Relaxed structures: amorphous Fe57B35Nb8

A learned potential made each cell by melting and quenching, and DFT then relaxed it at 0 K.

A cell of the glass, with its volume free (B34Fe56Nb8), relaxed in r2SCAN:
98
Lattice="9.9323 0 0 0 9.9323 0 0 0 9.9323" pbc="T T T"
Nb 7.766 2.74 0.118
Fe 0.869 3.056 0.095
Fe 3.312 4.081 0.237
B 5.193 9.256 0.228
Nb 1.615 6.072 0.341
Fe 0.974 8.66 0.292
B 7.435 5.017 0.442
B 4.308 5.885 0.472
B 1.365 0.956 0.563
Fe 4.866 2.215 0.647
Fe 6.902 0.221 0.818
Fe 3.707 7.881 0.844
Fe 9.542 4.672 1.348
Fe 8.46 8.529 1.52
Fe 5.668 4.589 1.638
B 0.14 0.028 1.655
Fe 2.686 2.035 1.697
B 1.848 4.015 1.702
B 7.75 4.011 1.978
Fe 4.685 0.253 2.152
B 8.475 0.645 2.177
B 3.744 3.642 2.162
Fe 2.162 9.684 2.224
Fe 7.479 6.108 2.295
Fe 6.674 2.118 2.399
Fe 3.557 5.653 2.367
Fe 5.743 7.856 2.414
Nb 0.251 2.158 2.469
Fe 9.717 6.788 2.558
B 1.336 5.354 2.662
B 4.475 2.246 2.836
Fe 1.966 7.356 2.868
B 3.685 8.367 2.897
B 5.457 5.876 3.43
B 8.023 7.825 3.439
Fe 7.05 9.684 3.536
Fe 9.532 4.331 3.701
Fe 2.06 3.613 3.774
Nb 0.03 9.294 3.88
Fe 2.815 1.17 4.148
Fe 4.362 3.968 4.109
Nb 6.942 4.2 4.098
Fe 8.268 1.765 4.169
B 2.279 5.621 4.194
B 2.505 8.779 4.32
Fe 4.721 9.252 4.432
Fe 5.449 1.627 4.513
Fe 3.922 6.916 4.539
Fe 6.452 7.325 4.825
Fe 8.835 6.418 4.899
B 8.149 8.486 5.078
B 5.411 5.538 5.191
Fe 1.263 7.101 5.313
Fe 0.554 2.073 5.358
B 6.965 2.307 5.698
B 4.014 2.54 5.725
Fe 0.939 4.671 5.762
Fe 8.492 3.957 5.98
B 9.609 8.417 6.038
B 7.081 5.586 6.052
Fe 1.526 9.693 6.051
B 2.46 1.682 6.155
B 8.602 1.912 6.191
Fe 3.436 5.026 6.212
B 5.005 8.259 6.155
Fe 5.7 3.864 6.387
Fe 3.992 0.358 6.528
Nb 6.739 9.789 6.466
Fe 3.051 7.81 6.639
B 5.473 1.858 6.676
B 1.755 3.065 6.758
Fe 5.515 6.501 7.094
Fe 8.036 7.361 7.078
Fe 9.306 0.336 7.212
B 1.853 6.178 7.206
Fe 9.802 5.802 7.541
Fe 7.295 2.36 7.688
Fe 3.699 2.595 7.808
Fe 9.689 3.037 7.783
Fe 0.73 8.007 7.842
B 2.485 9.351 7.904
Fe 7.662 4.973 8.091
Fe 1.491 1.266 8.156
Fe 1.903 4.356 8.229
Fe 4.59 8.628 8.238
Fe 3.616 6.26 8.525
B 7.591 0.607 8.683
Fe 5.51 1.104 8.668
Nb 5.429 4.325 8.886
B 6.473 9.194 8.888
B 2.602 8.019 8.994
Fe 8.481 8.694 8.983
B 9.72 4.607 9.203
B 2.733 2.184 9.59
Fe 3.256 0.181 9.738
Fe 9.365 0.808 9.829
Nb 6.289 7.063 9.783
Fe 8.949 6.582 9.856

A cell of the glass, with its volume free (B36Fe58Nb8), relaxed in r2SCAN:
102
Lattice="10.0223 0 0 0 10.0223 0 0 0 10.0223" pbc="T T T"
Fe 2.575 5.863 0.015
B 2.63 1.633 0.128
Fe 8.525 2.739 0.219
B 4.056 7.94 0.548
B 9.961 9.533 0.603
Fe 2.011 3.569 0.758
Fe 4.604 2.477 0.859
Fe 6.718 4.701 0.936
B 8.674 5.022 0.909
B 3.907 4.46 1.035
Fe 0.644 1.578 1.071
Fe 3.639 9.933 1.109
Fe 4.821 6.272 1.253
B 9.923 3.77 1.35
Fe 2.247 7.73 1.42
Nb 7.773 7.495 1.55
Fe 8.438 0.509 1.623
B 1.448 9.797 1.645
Fe 0.356 5.835 1.831
Fe 6.837 2.457 2.074
Fe 6.134 0.14 2.264
B 9.231 2.405 2.288
B 3.342 3.431 2.429
Fe 0.048 8.379 2.363
Fe 2.652 1.501 2.456
Fe 4.743 8.212 2.485
Fe 2.673 5.43 2.576
Fe 5.264 4.439 2.787
Fe 1.145 3.447 2.967
Nb 8.334 4.377 3.163
B 4.187 0.065 3.263
Fe 4.696 2.086 3.448
B 1.32 6.994 3.384
B 3.101 7.232 3.371
Fe 2.363 9.049 3.375
Fe 6.517 6.482 3.512
Nb 0.388 0.825 3.699
B 4.404 6.208 3.68
B 6.345 8.515 3.737
Fe 8.249 9.195 3.689
Fe 9.005 6.689 4.041
Fe 8.132 1.766 4.053
Fe 3.493 4.218 4.438
B 9.911 3.156 4.584
Fe 0.695 5.184 4.614
Fe 0.421 8.312 4.863
Fe 4.455 8.267 4.85
Nb 6.024 0.423 5.038
Fe 3.231 0.482 5.032
Fe 2.036 2.534 5.049
Fe 6.115 3.4 4.954
B 7.397 5.432 5.306
Fe 5.392 5.813 5.421
B 2.228 8.859 5.508
B 4.351 2.124 5.602
Nb 2.724 6.486 5.766
B 1.178 0.235 5.948
Nb 7.349 7.909 5.87
Fe 8.278 3.57 5.961
Fe 9.024 9.961 6.002
B 7.708 1.593 6.067
B 0.234 6.757 6.222
Fe 0.039 2.044 6.318
Fe 4.048 3.861 6.634
B 4.893 7.404 6.694
B 4.332 0.697 6.764
Fe 1.287 4.186 6.773
B 6.193 4.578 6.915
Fe 8.84 5.54 6.937
B 7.256 0.177 7.032
B 4.652 5.688 7.234
Fe 3.299 8.917 7.228
Fe 2.412 1.486 7.277
Fe 0.904 8.573 7.279
Nb 5.922 2.25 7.514
Fe 5.604 9.211 7.676
B 0.264 0.521 7.791
B 9.368 3.583 7.789
Fe 6.512 6.527 7.797
B 9.376 7.259 7.816
B 3.138 5.175 7.948
Fe 8.434 1.713 8.028
Fe 1.344 6.309 7.988
Fe 7.527 4.189 8.511
Fe 4.194 7.025 8.674
Nb 8.349 9.108 8.749
Fe 0.805 2.433 8.824
Fe 3.353 3.146 8.784
B 1.818 4.383 8.801
Fe 4.196 0.819 8.903
B 2.245 7.902 8.931
Fe 5.153 4.667 9.058
B 3.725 8.954 9.251
Fe 10.018 4.823 9.38
Fe 8.211 6.363 9.392
Fe 1.643 9.873 9.357
B 9.545 0.855 9.573
B 6.202 6.418 9.835
Fe 6.462 0.909 9.896
B 6.442 2.974 9.878
Fe 0.353 7.548 9.875
Fe 5.935 8.544 10

A cell of the glass, with its volume free (B34Fe56Nb8), relaxed in r2SCAN:
98
Lattice="9.9395 0 0 0 9.9395 0 0 0 9.9395" pbc="T T T"
B 8.657 4.861 0.056
Fe 4.176 0.079 0.246
B 8.849 1.418 0.41
Fe 9.87 3.213 0.605
B 0.205 7.532 0.635
Fe 4.563 7.634 0.731
B 4.781 5.633 0.809
Fe 6.925 5.761 0.834
Fe 3.557 2.45 0.975
B 3.543 4.44 0.957
Fe 6.884 8.472 1.177
Fe 2.025 8.165 1.32
B 8.051 0.237 1.476
Fe 5.974 1.065 1.591
B 8.147 4.128 1.603
Fe 1.618 4.542 1.665
B 1.544 2.377 1.937
Fe 9.431 5.848 1.889
Nb 5.575 3.752 2.029
Fe 0.027 0.884 2.138
Fe 2.772 0.657 2.244
Fe 7.859 2.213 2.385
B 7.674 6.893 2.434
Fe 9.275 8.348 2.391
Fe 3.365 5.756 2.596
Fe 5.593 6.575 2.622
B 3.612 7.784 2.677
B 4.458 1.737 2.788
Fe 5.099 9.22 2.883
B 1.23 9.342 2.984
Fe 9.784 3.387 3.055
Fe 3.186 3.344 3.305
Fe 7.625 0.076 3.563
B 5.995 1.669 3.571
Nb 7.469 4.852 3.712
B 8.871 6.655 3.804
B 4.925 5.06 3.918
B 9.072 1.598 4.042
Nb 1.471 7.163 4.035
B 9.817 9.711 4.035
Fe 6.905 7.8 4.175
Fe 3.025 9.3 4.158
Fe 1.434 4.576 4.341
Nb 1.442 1.508 4.356
Fe 4.319 7.194 4.523
Fe 4.117 1.402 4.768
Fe 5.343 3.372 5.132
Fe 9.087 8.103 5.162
Fe 7.175 1.764 5.325
B 2.704 3.116 5.433
B 7.839 6.355 5.437
Fe 3.528 5.038 5.54
Fe 9.558 3.101 5.608
Fe 5.36 9.301 5.55
B 7.521 9.321 5.601
Fe 5.854 5.889 5.698
Fe 9.67 5.618 5.795
B 3.198 8.269 5.784
Fe 9.257 0.607 5.863
Fe 1.273 9.157 5.926
Fe 7.555 4.07 6.164
B 5.229 1.287 6.516
B 0.537 7.399 6.52
B 4.613 7.709 6.653
Fe 1.628 4.439 6.939
Fe 6.901 7.669 6.94
Fe 1.506 1.999 7.081
Fe 3.831 2.785 7.119
B 5.137 4.453 7.068
Fe 2.582 6.845 7.109
Fe 6.935 0.277 7.264
Fe 9.01 8.76 7.469
Nb 3.189 9.893 7.467
Fe 6.304 2.651 7.713
B 0.459 6.199 7.7
B 0.7 0.118 7.777
B 3.463 4.838 7.801
Nb 8.94 1.764 8.086
Fe 9.499 4.284 8.063
Nb 7.125 5.219 8.166
Fe 4.839 6.357 8.152
B 5.098 1.01 8.304
Fe 5.323 8.76 8.503
Fe 1.169 8.077 8.687
B 7.406 8.694 8.852
B 3.56 1.808 8.975
Fe 2.209 3.583 9.171
Fe 4.834 4.071 9.248
Fe 8.598 7.011 9.276
B 6.467 7.245 9.281
B 3.172 8.26 9.262
Fe 6.933 0.665 9.53
Fe 2.946 6.028 9.633
B 5.353 2.097 9.74
Fe 0.653 5.705 9.665
Nb 1.447 0.972 9.807
Fe 7.317 3.123 9.907
Fe 9.239 9.316 9.884

A cell of the glass, with its volume free (B36Fe58Nb8), relaxed in r2SCAN:
102
Lattice="10.0387 0 0 0 10.0387 0 0 0 10.0387" pbc="T T T"
Fe 7.09 6.11 0.18
B 7.996 0.392 0.29
B 1.938 1.541 0.468
Fe 3.818 0.641 0.574
B 5.046 5.199 0.624
Fe 9.495 6.088 0.552
B 4.572 8.706 0.595
Fe 2.553 8.167 0.941
Fe 8.628 3.739 1.001
Fe 1.182 3.877 0.974
Fe 10.008 1.336 1.081
Fe 6.369 9.616 1.376
B 1.753 0.069 1.496
B 6.741 3.13 1.58
Fe 4.66 3.175 1.676
Fe 3.345 5.314 1.702
Fe 9.889 8.716 1.683
Fe 5.077 7.162 1.866
Fe 7.88 1.571 2.023
Fe 1.31 6.476 2.034
B 8.256 5.513 2.068
B 5.114 1.25 2.161
Fe 7.569 7.559 2.235
B 9.875 4.788 2.254
Fe 6.217 5.031 2.336
B 9.994 2.863 2.59
Fe 3.994 9.38 2.598
Nb 2.304 2.003 2.715
B 7.97 9.604 2.848
B 2.967 7.409 2.936
B 6.399 0.609 3.211
Fe 9.778 0.698 3.421
Fe 1.577 9.061 3.351
Fe 6.173 2.693 3.533
Fe 9.59 6.446 3.465
Fe 8.388 3.929 3.595
Fe 1.215 4.329 3.623
B 2.649 5.682 3.576
B 7.642 5.894 3.603
B 6.217 6.792 3.744
Fe 4.003 4.031 3.788
B 8.001 1.75 4.137
Fe 4.281 6.544 4.245
Fe 6.411 8.837 4.204
Fe 4.511 1.006 4.27
Fe 9.111 8.582 4.374
Fe 1.569 6.983 4.616
Fe 6.333 4.892 4.815
B 6.463 1.05 4.941
B 2.516 2.848 4.885
Fe 3.591 8.833 4.946
Fe 2.068 0.79 4.999
Nb 0.064 2.577 5.229
B 0.274 0.04 5.467
Fe 8.153 6.573 5.534
B 1.482 8.78 5.532
Fe 2.589 4.723 5.621
Fe 8.258 0.403 5.742
B 8.368 4.474 5.713
Fe 7.384 2.793 5.79
Fe 0.212 5.441 5.818
B 4.615 5.266 5.863
Fe 5.779 7.153 5.874
Nb 4.868 2.858 6.039
B 7.663 8.552 6.079
B 3.701 0.805 6.204
Nb 5.515 9.495 6.752
Nb 2.967 7.097 6.902
Fe 2.325 2.351 7.037
B 8.248 1.828 7.224
Nb 9.919 8.427 7.223
Fe 2.313 9.761 7.217
Fe 0.134 1.023 7.406
Nb 6.656 4.977 7.411
Fe 9.228 3.658 7.456
B 6.605 2.308 7.731
Fe 1.49 4.502 7.747
Fe 7.353 7.432 7.737
Fe 4.047 4.926 7.82
B 5.173 7.218 7.865
Fe 4.363 1.287 8.143
Fe 9.358 6.122 8.144
Fe 7.639 0.001 8.177
B 5.231 3.164 8.314
B 1.906 7.968 8.764
Fe 3.734 8.922 8.804
B 2.49 1.178 8.869
Fe 0.716 2.452 9.111
B 8.252 4.572 9.167
B 9.388 0.322 9.267
Fe 8.288 2.201 9.263
B 10.026 4.424 9.325
B 5.406 9.945 9.268
Fe 6.147 8.132 9.502
Nb 3.358 3.349 9.631
Fe 1.807 5.94 9.596
Fe 4.119 6.661 9.58
Fe 1.193 9.734 9.571
Fe 8.573 8.293 9.74
Fe 6.335 3.944 9.823
B 0.579 7.669 9.836
Fe 6.041 1.658 10.034
